Relaxed point defects in ReTe2 (P-1)

Each is one defect in a periodic cell, named by the atoms that it adds and removes. Nearby atoms may have rearranged, and its site needn't be the most stable one. Unless it was free, the lattice is the bulk crystal's, which may come from another functional.

Os in place of one Te atom (OsRe16Te31, charge -4), loosely relaxed in r2SCAN+rVV10:
48
Lattice="1.7903 -7.8816 -7.273 -8.8251 -1.6169 -7.0138 8.7446 4.6643 -7.0186" pbc="T T T"
Te 0.932 -5.966 -16.32
Te -2.71 -5.675 -16.05
Te 0.789 0.639 -15.932
Te 6.254 -2.694 -15.754
Te -0.845 -2.791 -15.687
Te 2.532 -2.573 -15.49
Re -0.634 -5.239 -14.325
Re 2.364 -5.096 -14.27
Re -5.916 -7.603 -14.231
Re -2.931 -7.426 -14.164
Re 2.869 1.029 -14.235
Re -2.456 -1.321 -14.133
Re 4.616 -1.327 -14.147
Re 0.555 -1.178 -14.083
Te -2.598 -3.83 -12.907
Te 4.47 -3.844 -12.945
Te 7.832 -3.608 -12.796
Te 0.927 2.421 -12.79
Te 0.757 -3.634 -12.679
Te -0.834 -7.087 -12.494
Te 2.631 -0.767 -12.35
Te -4.48 -6.722 -12.181
Te -1.006 -0.46 -12.084
Te 6.021 -0.489 -12.024
Te 2.663 -4.347 -9.287
Te -4.209 -4.361 -9.223
Te 6.188 1.976 -9.163
Te 2.524 2.25 -8.824
Os -0.932 -3.712 -8.698
Te 0.749 -1.382 -8.691
Te 0.793 -7.146 -8.562
Te -6.05 -1.16 -8.534
Te -2.644 -1.101 -8.431
Te 4.228 -0.941 -8.437
Re 1.114 -3.672 -7.262
Re 4.143 -3.451 -7.232
Re 4.645 2.681 -7.153
Re -2.813 -3.545 -7.145
Re 7.649 2.824 -7.119
Re -1.158 -5.805 -7.047
Re -0.653 0.235 -7.022
Re 2.324 0.447 -6.964
Te -0.775 -2.259 -5.744
Te -4.468 -2.02 -5.56
Te 2.545 -2.007 -5.633
Te 0.979 -5.473 -5.366
Te 4.39 0.872 -5.316
Te 0.765 1.107 -4.947

Os in place of one Te atom (OsRe16Te31, charge -2), loosely relaxed in r2SCAN+rVV10:
48
Lattice="1.7903 -7.8816 -7.273 -8.8251 -1.6169 -7.0138 8.7446 4.6643 -7.0186" pbc="T T T"
Te 0.927 -5.965 -16.337
Te -2.734 -5.715 -16.181
Te 0.758 0.647 -15.88
Te -0.815 -2.791 -15.744
Te 6.215 -2.799 -15.705
Te 2.516 -2.581 -15.475
Re -0.768 -5.197 -14.355
Re 2.347 -5.086 -14.267
Re -5.901 -7.597 -14.199
Re -2.9 -7.413 -14.212
Re 2.846 1.024 -14.171
Re -2.439 -1.473 -14.116
Re 4.609 -1.347 -14.131
Re 0.567 -1.196 -14.059
Os -2.563 -3.965 -13.315
Te 4.442 -3.871 -12.91
Te 0.656 -3.654 -12.655
Te 7.819 -3.658 -12.738
Te 0.913 2.412 -12.708
Te -0.838 -7.078 -12.486
Te 2.63 -0.81 -12.336
Te -4.375 -6.628 -12.182
Te -1.017 -0.556 -12.055
Te 6.054 -0.491 -12.077
Te 2.679 -4.345 -9.257
Te -4.335 -4.341 -9.164
Te 6.169 1.927 -9.092
Te -0.957 -4.04 -8.926
Te 2.516 2.282 -8.799
Te 0.93 -1.182 -8.599
Te 0.829 -7.238 -8.508
Te -6.104 -1.183 -8.503
Te 4.288 -0.928 -8.478
Te -2.742 -0.981 -8.351
Re 4.244 -3.393 -7.255
Re 1.121 -3.643 -7.238
Re -1.126 -5.855 -7.071
Re -2.899 -3.484 -7.103
Re 4.619 2.622 -7.074
Re -0.643 0.248 -7.011
Re 2.339 0.425 -6.994
Re 7.628 2.786 -7.048
Te -0.8 -2.243 -5.776
Te 2.588 -2.036 -5.64
Te -4.498 -2.003 -5.542
Te 0.983 -5.432 -5.368
Te 4.447 0.715 -5.269
Te 0.789 1.113 -4.963

Os in place of one Te atom (OsRe16Te31, atomic moments summing to 1.8 μB), loosely relaxed in r2SCAN+rVV10:
48
Lattice="1.7903 -7.8816 -7.273 -8.8251 -1.6169 -7.0138 8.7446 4.6643 -7.0186" pbc="T T T"
Te 0.942 -5.974 -16.353
Te -2.736 -5.74 -16.191
Te 0.764 0.645 -15.877
Te -0.821 -2.784 -15.718
Te 6.212 -2.79 -15.697
Te 2.525 -2.587 -15.482
Re -0.731 -5.227 -14.4
Re 2.347 -5.092 -14.267
Re -5.899 -7.617 -14.192
Re -2.893 -7.428 -14.213
Re 2.844 1.023 -14.16
Re -2.427 -1.412 -14.118
Re 4.605 -1.346 -14.124
Re 0.565 -1.201 -14.061
Os -2.572 -3.905 -13.378
Te 4.44 -3.871 -12.912
Te 0.663 -3.664 -12.671
Te 7.824 -3.653 -12.732
Te 0.913 2.41 -12.702
Te -0.83 -7.029 -12.508
Te 2.633 -0.818 -12.33
Te -4.395 -6.656 -12.197
Te 6.052 -0.487 -12.073
Te -1.015 -0.554 -12.049
Te 2.663 -4.378 -9.26
Te -4.337 -4.341 -9.155
Te 6.178 1.968 -9.09
Te -0.957 -4.04 -8.916
Te 2.531 2.268 -8.79
Te 0.939 -1.193 -8.59
Te 0.825 -7.241 -8.504
Te -6.105 -1.194 -8.506
Te -2.739 -0.989 -8.35
Te 4.294 -0.953 -8.446
Re 4.209 -3.441 -7.281
Re 1.137 -3.649 -7.228
Re -1.122 -5.851 -7.062
Re -2.898 -3.485 -7.099
Re 4.617 2.624 -7.067
Re -0.651 0.259 -7.018
Re 2.351 0.417 -6.977
Re 7.638 2.791 -7.04
Te -0.796 -2.246 -5.777
Te 2.597 -2.05 -5.635
Te -4.498 -2.013 -5.543
Te 0.983 -5.452 -5.365
Te 4.453 0.736 -5.266
Te 0.784 1.11 -4.961

Os in place of one Te atom (OsRe16Te31, charge -1, atomic moments summing to 0.9 μB), relaxed in r2SCAN+rVV10:
48
Lattice="1.7903 -7.8816 -7.273 -8.8251 -1.6169 -7.0138 8.7446 4.6643 -7.0186" pbc="T T T"
Te 0.934 -5.963 -16.347
Te -2.743 -5.726 -16.185
Te 0.761 0.65 -15.88
Te -0.811 -2.78 -15.739
Te 6.214 -2.797 -15.699
Te 2.524 -2.584 -15.481
Re -0.757 -5.199 -14.389
Re 2.356 -5.089 -14.273
Re -5.903 -7.603 -14.196
Re -2.9 -7.42 -14.214
Re 2.844 1.028 -14.17
Re -2.427 -1.445 -14.116
Re 4.609 -1.345 -14.13
Re 0.568 -1.195 -14.062
Os -2.565 -3.966 -13.323
Te 4.443 -3.871 -12.912
Te 0.669 -3.654 -12.668
Te 7.823 -3.656 -12.734
Te 0.911 2.413 -12.708
Te -0.845 -7.028 -12.501
Te 2.633 -0.81 -12.336
Te -4.387 -6.629 -12.187
Te -1.013 -0.563 -12.051
Te 6.053 -0.488 -12.078
Te 2.67 -4.355 -9.258
Te -4.337 -4.339 -9.161
Te 6.179 1.946 -9.089
Te -0.963 -4.041 -8.923
Te 2.534 2.268 -8.795
Te 0.932 -1.187 -8.591
Te 0.826 -7.241 -8.503
Te -6.108 -1.185 -8.507
Te -2.747 -0.981 -8.355
Te 4.294 -0.951 -8.444
Re 4.22 -3.422 -7.257
Re 1.119 -3.646 -7.234
Re -1.125 -5.853 -7.067
Re -2.901 -3.481 -7.101
Re 4.622 2.617 -7.066
Re -0.658 0.26 -7.018
Re 2.345 0.42 -6.982
Re 7.635 2.785 -7.04
Te -0.803 -2.238 -5.778
Te 2.581 -2.047 -5.631
Te -4.502 -2.008 -5.543
Te 0.983 -5.438 -5.365
Te 4.448 0.726 -5.265
Te 0.779 1.113 -4.966

Os in place of one Te atom (OsRe16Te31, charge +2, atomic moments summing to 1.9 μB), loosely relaxed in r2SCAN+rVV10:
48
Lattice="1.7903 -7.8816 -7.273 -8.8251 -1.6169 -7.0138 8.7446 4.6643 -7.0186" pbc="T T T"
Te 0.977 -5.951 -16.376
Te -2.736 -5.718 -16.197
Te 0.762 0.639 -15.865
Te -0.805 -2.771 -15.72
Te 6.217 -2.781 -15.674
Te 2.543 -2.579 -15.438
Re -0.707 -5.247 -14.435
Re 2.352 -5.097 -14.262
Re -5.901 -7.603 -14.194
Re -2.9 -7.427 -14.235
Re -2.438 -1.418 -14.128
Re 4.612 -1.337 -14.103
Re 2.846 1.019 -14.146
Re 0.567 -1.198 -14.047
Os -2.574 -3.91 -13.42
Te 4.439 -3.874 -12.919
Te 0.656 -3.674 -12.713
Te 7.823 -3.666 -12.725
Te 0.908 2.414 -12.726
Te -0.829 -7.028 -12.531
Te 2.638 -0.807 -12.308
Te -4.382 -6.653 -12.203
Te -1.029 -0.589 -12.035
Te 6.054 -0.476 -12.05
Te 2.654 -4.372 -9.273
Te -4.342 -4.344 -9.144
Te 6.184 1.989 -9.082
Te -0.961 -4.055 -8.91
Te 2.541 2.265 -8.794
Te 0.932 -1.197 -8.597
Te 0.825 -7.245 -8.456
Te -6.115 -1.197 -8.497
Te 4.284 -0.954 -8.441
Te -2.739 -0.991 -8.344
Re 4.205 -3.444 -7.293
Re 1.14 -3.655 -7.232
Re -2.897 -3.487 -7.093
Re 4.612 2.618 -7.057
Re -1.12 -5.846 -7.04
Re -0.657 0.264 -7.047
Re 2.345 0.418 -6.982
Re 7.634 2.776 -7.016
Te -0.803 -2.237 -5.8
Te 2.581 -2.049 -5.661
Te -4.49 -2.007 -5.548
Te 0.99 -5.439 -5.35
Te 4.441 0.739 -5.26
Te 0.765 1.082 -4.966

Os in place of one Te atom (OsRe16Te31, charge +1, atomic moments summing to 2.6 μB), loosely relaxed in r2SCAN+rVV10:
48
Lattice="1.7903 -7.8816 -7.273 -8.8251 -1.6169 -7.0138 8.7446 4.6643 -7.0186" pbc="T T T"
Te 0.964 -5.964 -16.361
Te -2.735 -5.719 -16.18
Te 0.763 0.644 -15.875
Te -0.81 -2.782 -15.719
Te 6.214 -2.785 -15.688
Te 2.538 -2.584 -15.466
Re -0.71 -5.246 -14.416
Re 2.35 -5.094 -14.262
Re -5.901 -7.611 -14.191
Re -2.896 -7.434 -14.223
Re 2.84 1.024 -14.155
Re -2.433 -1.418 -14.126
Re 4.609 -1.342 -14.111
Re 0.569 -1.199 -14.059
Os -2.575 -3.905 -13.398
Te 4.443 -3.873 -12.909
Te 0.66 -3.669 -12.697
Te 7.826 -3.659 -12.728
Te 0.908 2.415 -12.706
Te -0.827 -7.036 -12.518
Te 2.636 -0.807 -12.319
Te -4.387 -6.657 -12.199
Te 6.055 -0.479 -12.063
Te -1.019 -0.57 -12.046
Te 2.654 -4.376 -9.264
Te -4.343 -4.343 -9.147
Te 6.18 1.98 -9.086
Te -0.961 -4.044 -8.911
Te 2.538 2.271 -8.791
Te 0.932 -1.198 -8.598
Te 0.825 -7.24 -8.491
Te -6.11 -1.196 -8.505
Te -2.741 -0.992 -8.355
Te 4.283 -0.951 -8.449
Re 4.206 -3.443 -7.285
Re 1.138 -3.651 -7.228
Re -1.12 -5.85 -7.052
Re -2.899 -3.484 -7.097
Re 4.616 2.623 -7.061
Re -0.654 0.257 -7.03
Re 2.346 0.416 -6.984
Re 7.638 2.785 -7.03
Te -0.802 -2.242 -5.779
Te 2.583 -2.046 -5.649
Te -4.496 -2.012 -5.54
Te 0.985 -5.447 -5.356
Te 4.444 0.738 -5.266
Te 0.777 1.093 -4.964

Os in place of one Te atom (OsRe16Te31, charge +1, atomic moments summing to 2.6 μB), loosely relaxed in HSE06:
48
Lattice="1.7903 -7.8816 -7.273 -8.8251 -1.6169 -7.0138 8.7446 4.6643 -7.0186" pbc="T T T"
Te 0.978 -5.976 -16.328
Te -2.737 -5.703 -16.124
Te 0.753 0.658 -15.844
Te -0.804 -2.782 -15.687
Te 6.218 -2.796 -15.664
Te 2.534 -2.577 -15.445
Re -0.682 -5.258 -14.412
Re 2.359 -5.087 -14.269
Re -5.906 -7.623 -14.189
Re -2.898 -7.433 -14.216
Re 2.841 1.018 -14.154
Re -2.432 -1.404 -14.12
Re 4.615 -1.355 -14.112
Re 0.567 -1.191 -14.063
Os -2.577 -3.909 -13.437
Te 4.45 -3.876 -12.929
Te 7.818 -3.647 -12.75
Te 0.674 -3.659 -12.734
Te 0.91 2.409 -12.731
Te -0.816 -7.047 -12.546
Te 2.646 -0.82 -12.354
Te -4.414 -6.659 -12.229
Te -1.021 -0.544 -12.077
Te 6.058 -0.479 -12.1
Te 2.65 -4.391 -9.225
Te -4.335 -4.358 -9.111
Te 6.181 1.976 -9.054
Te -0.964 -4.041 -8.883
Te 2.541 2.277 -8.762
Te 0.935 -1.206 -8.568
Te 0.82 -7.239 -8.477
Te -6.106 -1.203 -8.469
Te 4.28 -0.947 -8.424
Te -2.748 -0.988 -8.328
Re 4.178 -3.447 -7.283
Re 1.132 -3.653 -7.222
Re -1.12 -5.854 -7.064
Re -2.897 -3.481 -7.099
Re 4.616 2.627 -7.056
Re -0.651 0.251 -7.027
Re 2.351 0.417 -6.991
Re 7.632 2.798 -7.033
Te -0.801 -2.244 -5.804
Te 2.567 -2.039 -5.678
Te -4.499 -2.009 -5.574
Te 0.979 -5.458 -5.389
Te 4.443 0.747 -5.294
Te 0.783 1.104 -5.001

Os in place of one Te atom (OsRe16Te31, atomic moments summing to 1.8 μB), loosely relaxed in HSE06:
48
Lattice="1.7903 -7.8816 -7.273 -8.8251 -1.6169 -7.0138 8.7446 4.6643 -7.0186" pbc="T T T"
Te 0.953 -5.985 -16.324
Te -2.734 -5.728 -16.131
Te 0.759 0.649 -15.848
Te -0.824 -2.791 -15.676
Te 6.212 -2.794 -15.666
Te 2.522 -2.578 -15.454
Re -0.693 -5.248 -14.403
Re 2.347 -5.085 -14.274
Re -5.902 -7.632 -14.195
Re -2.895 -7.435 -14.208
Re 2.842 1.02 -14.157
Re -2.422 -1.39 -14.115
Re 4.606 -1.351 -14.12
Re 0.566 -1.197 -14.063
Os -2.57 -3.901 -13.401
Te 4.447 -3.878 -12.941
Te 7.82 -3.645 -12.761
Te 0.666 -3.658 -12.709
Te 0.91 2.405 -12.732
Te -0.825 -7.032 -12.535
Te 2.638 -0.821 -12.36
Te -4.418 -6.662 -12.232
Te -1.015 -0.535 -12.079
Te 6.046 -0.474 -12.104
Te 2.665 -4.396 -9.231
Te -4.336 -4.351 -9.119
Te 6.186 1.961 -9.065
Te -0.96 -4.035 -8.885
Te 2.531 2.271 -8.76
Te 0.943 -1.2 -8.557
Te 0.814 -7.234 -8.48
Te -6.1 -1.201 -8.476
Te 4.299 -0.952 -8.412
Te -2.744 -0.983 -8.323
Re 4.181 -3.456 -7.289
Re 1.14 -3.654 -7.227
Re -1.128 -5.847 -7.063
Re -2.902 -3.478 -7.101
Re 4.62 2.625 -7.072
Re -0.652 0.252 -7.017
Re 2.353 0.42 -6.979
Re 7.636 2.801 -7.044
Te -0.791 -2.251 -5.807
Te 2.595 -2.044 -5.671
Te -4.502 -2.011 -5.571
Te 0.98 -5.459 -5.398
Te 4.458 0.746 -5.298
Te 0.781 1.121 -4.998

Os in place of one Te atom (OsRe16Te31, charge -1, atomic moments summing to 0.9 μB), loosely relaxed in HSE06:
48
Lattice="1.7903 -7.8816 -7.273 -8.8251 -1.6169 -7.0138 8.7446 4.6643 -7.0186" pbc="T T T"
Te 0.94 -5.971 -16.319
Te -2.751 -5.722 -16.146
Te 0.756 0.663 -15.853
Te -0.816 -2.784 -15.697
Te 6.214 -2.802 -15.67
Te 2.52 -2.576 -15.453
Re -0.745 -5.214 -14.399
Re 2.358 -5.083 -14.278
Re -5.904 -7.62 -14.198
Re -2.902 -7.424 -14.216
Re 2.841 1.027 -14.161
Re -2.423 -1.426 -14.117
Re 4.609 -1.352 -14.125
Re 0.57 -1.183 -14.069
Os -2.56 -3.976 -13.342
Te 4.445 -3.874 -12.934
Te 7.817 -3.649 -12.757
Te 0.663 -3.643 -12.71
Te 0.912 2.41 -12.729
Te -0.844 -7.03 -12.532
Te 2.637 -0.817 -12.365
Te -4.401 -6.625 -12.227
Te -1.014 -0.542 -12.085
Te 6.05 -0.481 -12.109
Te 2.668 -4.372 -9.226
Te -4.336 -4.347 -9.121
Te 6.185 1.946 -9.056
Te -0.965 -4.038 -8.891
Te 2.533 2.272 -8.767
Te 0.942 -1.198 -8.556
Te 0.818 -7.234 -8.483
Te -6.103 -1.194 -8.48
Te 4.304 -0.952 -8.411
Te -2.75 -0.977 -8.326
Re 4.204 -3.432 -7.272
Re 1.118 -3.655 -7.226
Re -1.127 -5.856 -7.07
Re -2.901 -3.477 -7.1
Re 4.621 2.622 -7.063
Re -0.654 0.253 -7.02
Re 2.352 0.422 -6.987
Re 7.635 2.802 -7.043
Te -0.799 -2.241 -5.804
Te 2.584 -2.042 -5.666
Te -4.504 -2.005 -5.573
Te 0.983 -5.455 -5.394
Te 4.456 0.73 -5.296
Te 0.778 1.121 -5.002

Os in place of one Te atom (OsRe16Te31, charge -2), loosely relaxed in HSE06:
48
Lattice="1.7903 -7.8816 -7.273 -8.8251 -1.6169 -7.0138 8.7446 4.6643 -7.0186" pbc="T T T"
Te 0.928 -5.977 -16.302
Te -2.738 -5.718 -16.15
Te 0.754 0.661 -15.85
Te -0.814 -2.797 -15.699
Te 6.213 -2.804 -15.672
Te 2.513 -2.575 -15.448
Re -0.772 -5.203 -14.359
Re 2.345 -5.078 -14.272
Re -5.899 -7.617 -14.201
Re -2.895 -7.421 -14.218
Re 2.842 1.029 -14.161
Re -2.434 -1.463 -14.117
Re 4.606 -1.349 -14.127
Re 0.575 -1.184 -14.065
Os -2.561 -3.982 -13.328
Te 4.442 -3.872 -12.935
Te 7.812 -3.653 -12.762
Te 0.649 -3.642 -12.693
Te 0.911 2.408 -12.725
Te -0.838 -7.081 -12.518
Te 2.636 -0.812 -12.363
Te -4.382 -6.622 -12.228
Te -1.017 -0.541 -12.092
Te 6.048 -0.48 -12.108
Te 2.683 -4.366 -9.228
Te -4.337 -4.342 -9.122
Te 6.172 1.922 -9.056
Te -0.961 -4.035 -8.891
Te 2.509 2.289 -8.77
Te 0.936 -1.191 -8.566
Te 0.82 -7.229 -8.483
Te -6.096 -1.19 -8.479
Te 4.293 -0.923 -8.44
Te -2.74 -0.976 -8.327
Re 4.24 -3.4 -7.278
Re 1.122 -3.655 -7.235
Re -1.13 -5.856 -7.071
Re -2.901 -3.475 -7.101
Re 4.616 2.624 -7.07
Re 7.627 2.802 -7.05
Re -0.635 0.236 -7.008
Re 2.342 0.43 -6.999
Te -0.791 -2.25 -5.804
Te 2.594 -2.033 -5.68
Te -4.5 -1.997 -5.57
Te 0.987 -5.451 -5.401
Te 4.454 0.714 -5.305
Te 0.785 1.125 -4.997

Os in place of one Te atom (OsRe16Te31, charge +2, atomic moments summing to 1.9 μB), relaxed in HSE06:
48
Lattice="1.7903 -7.8816 -7.273 -8.8251 -1.6169 -7.0138 8.7446 4.6643 -7.0186" pbc="T T T"
Te 0.983 -5.959 -16.344
Te -2.732 -5.7 -16.126
Te 0.76 0.645 -15.839
Te -0.796 -2.771 -15.689
Te 6.214 -2.792 -15.649
Te 2.54 -2.575 -15.423
Re -0.669 -5.257 -14.423
Re 2.354 -5.088 -14.268
Re -5.903 -7.616 -14.193
Re -2.902 -7.428 -14.218
Re -2.427 -1.405 -14.124
Re 4.612 -1.347 -14.105
Re 0.57 -1.195 -14.053
Re 2.845 1.016 -14.149
Os -2.578 -3.911 -13.459
Te 4.452 -3.883 -12.952
Te 7.82 -3.656 -12.759
Te 0.909 2.409 -12.756
Te 0.676 -3.666 -12.741
Te -0.82 -7.032 -12.553
Te 2.644 -0.814 -12.344
Te -4.415 -6.661 -12.226
Te -1.022 -0.563 -12.067
Te 6.049 -0.467 -12.087
Te 2.658 -4.39 -9.238
Te -4.337 -4.359 -9.113
Te 6.197 1.971 -9.061
Te -0.968 -4.049 -8.881
Te 2.54 2.268 -8.762
Te 0.935 -1.2 -8.563
Te -6.109 -1.203 -8.462
Te 0.814 -7.241 -8.433
Te 4.275 -0.945 -8.412
Te -2.75 -0.987 -8.309
Re 4.17 -3.454 -7.286
Re 1.139 -3.656 -7.232
Re -2.902 -3.483 -7.097
Re 4.624 2.614 -7.067
Re -1.129 -5.846 -7.048
Re -0.659 0.262 -7.042
Re 2.343 0.422 -6.978
Re 7.634 2.782 -7.025
Te -0.799 -2.243 -5.831
Te 2.568 -2.043 -5.686
Te -4.495 -2.005 -5.578
Te 0.982 -5.447 -5.388
Te 4.447 0.744 -5.295
Te 0.76 1.103 -4.997
